Relaxed surfaces of Cu3SbTe4 (I-42m)

Miller indices refer to the conventional cell with roughly a = 6.1 Å, c = 12.1 Å. A slab's termination, or an adsorbate's site, needn't be the most stable one. Unless it was free, the lattice is the bulk crystal's, which may come from another functional.

A (102) slab with H added as an adsorbate (12 Cu, 1 H, 4 Sb and 16 Te atoms), relaxed in RPBE with the first 16 atoms held:
33
Lattice="6.2171 0 0 0 17.5311 0 0 0 21.2141" pbc="T T F"
Sb 0.263 4.304 5.896
Te 4.683 10.846 5.938
Te 4.605 2.164 5.988
Te 4.661 6.48 6.025
Te 4.864 15.398 6.225
Cu 5.852 8.657 6.61
Cu 5.736 13.074 6.601
Cu 5.952 0.108 6.683
Te 1.849 0.023 8.116
Cu 3.281 2.266 8.24
Cu 3.19 6.397 8.166
Te 1.436 13.394 8.227
Cu 3.245 15.313 8.221
Te 1.568 8.469 8.265
Sb 3.135 10.917 8.303
Te 1.642 4.318 8.426
Te 4.739 6.558 10.293
Sb 0.042 17.525 10.44
Te 4.632 2.404 10.467
Cu 0.053 4.466 10.541
Cu 0.162 8.62 10.474
Cu 0.105 13.087 10.457
Te 4.621 15.091 10.468
Te 4.906 10.858 10.601
Cu 2.721 2.175 12.135
Cu 2.837 10.664 12.081
Cu 2.74 15.427 12.13
Te 1.787 13.027 12.47
Te 1.532 4.37 12.675
Sb 3.343 6.552 12.822
Te 1.436 8.669 12.762
Te 1.52 0.011 12.852
H 0.71 13.044 13.772

A (102) slab with H added as an adsorbate (12 Cu, 1 H, 4 Sb and 16 Te atoms), relaxed in RPBE with the first 16 atoms held:
33
Lattice="6.2171 0 0 0 17.5311 0 0 0 21.2141" pbc="T T F"
Sb 0.263 4.304 5.896
Te 4.683 10.846 5.938
Te 4.605 2.164 5.988
Te 4.661 6.48 6.025
Te 4.864 15.398 6.225
Cu 5.852 8.657 6.61
Cu 5.736 13.074 6.601
Cu 5.952 0.108 6.683
Te 1.849 0.023 8.116
Cu 3.281 2.266 8.24
Cu 3.19 6.397 8.166
Te 1.436 13.394 8.227
Cu 3.245 15.313 8.221
Te 1.568 8.469 8.265
Sb 3.135 10.917 8.303
Te 1.642 4.318 8.426
Te 4.738 6.556 10.293
Sb 0.01 17.517 10.421
Te 4.633 2.408 10.458
Cu 0.054 4.471 10.539
Cu 0.171 8.617 10.469
Te 5.016 10.895 10.528
Cu 0.157 13.208 10.521
Te 4.555 15.107 10.497
Cu 3.025 10.376 11.96
Cu 2.71 2.165 12.111
Cu 2.625 15.396 12.116
H 2.734 12.11 12.303
Te 1.527 4.353 12.679
Te 1.464 0.035 12.826
Sb 3.348 6.516 12.829
Te 1.429 8.627 12.774
Te 1.459 13.223 12.773

A (102) slab (12 Cu, 4 Sb and 16 Te atoms), relaxed in RPBE with the first 16 atoms held:
32
Lattice="6.2171 0 0 0 17.5311 0 0 0 21.2141" pbc="T T F"
Sb 0.263 4.304 5.896
Te 4.683 10.846 5.938
Te 4.605 2.164 5.988
Te 4.661 6.48 6.025
Te 4.864 15.398 6.225
Cu 5.852 8.657 6.61
Cu 5.736 13.074 6.601
Cu 5.952 0.108 6.683
Te 1.849 0.023 8.116
Cu 3.281 2.266 8.24
Cu 3.19 6.397 8.166
Te 1.436 13.394 8.227
Cu 3.245 15.313 8.221
Te 1.568 8.469 8.265
Sb 3.135 10.917 8.303
Te 1.642 4.318 8.426
Te 4.753 6.537 10.287
Te 4.678 2.386 10.449
Sb 0.027 17.468 10.41
Cu 0.083 4.455 10.55
Cu 0.174 8.589 10.476
Cu 0.132 13.072 10.491
Te 4.541 14.992 10.485
Te 4.955 10.83 10.599
Cu 2.839 10.752 12.033
Cu 2.743 2.199 12.101
Cu 2.624 15.32 12.108
Te 1.753 12.993 12.486
Te 1.557 4.378 12.691
Te 1.497 8.691 12.728
Te 1.568 0.013 12.78
Sb 3.376 6.554 12.816
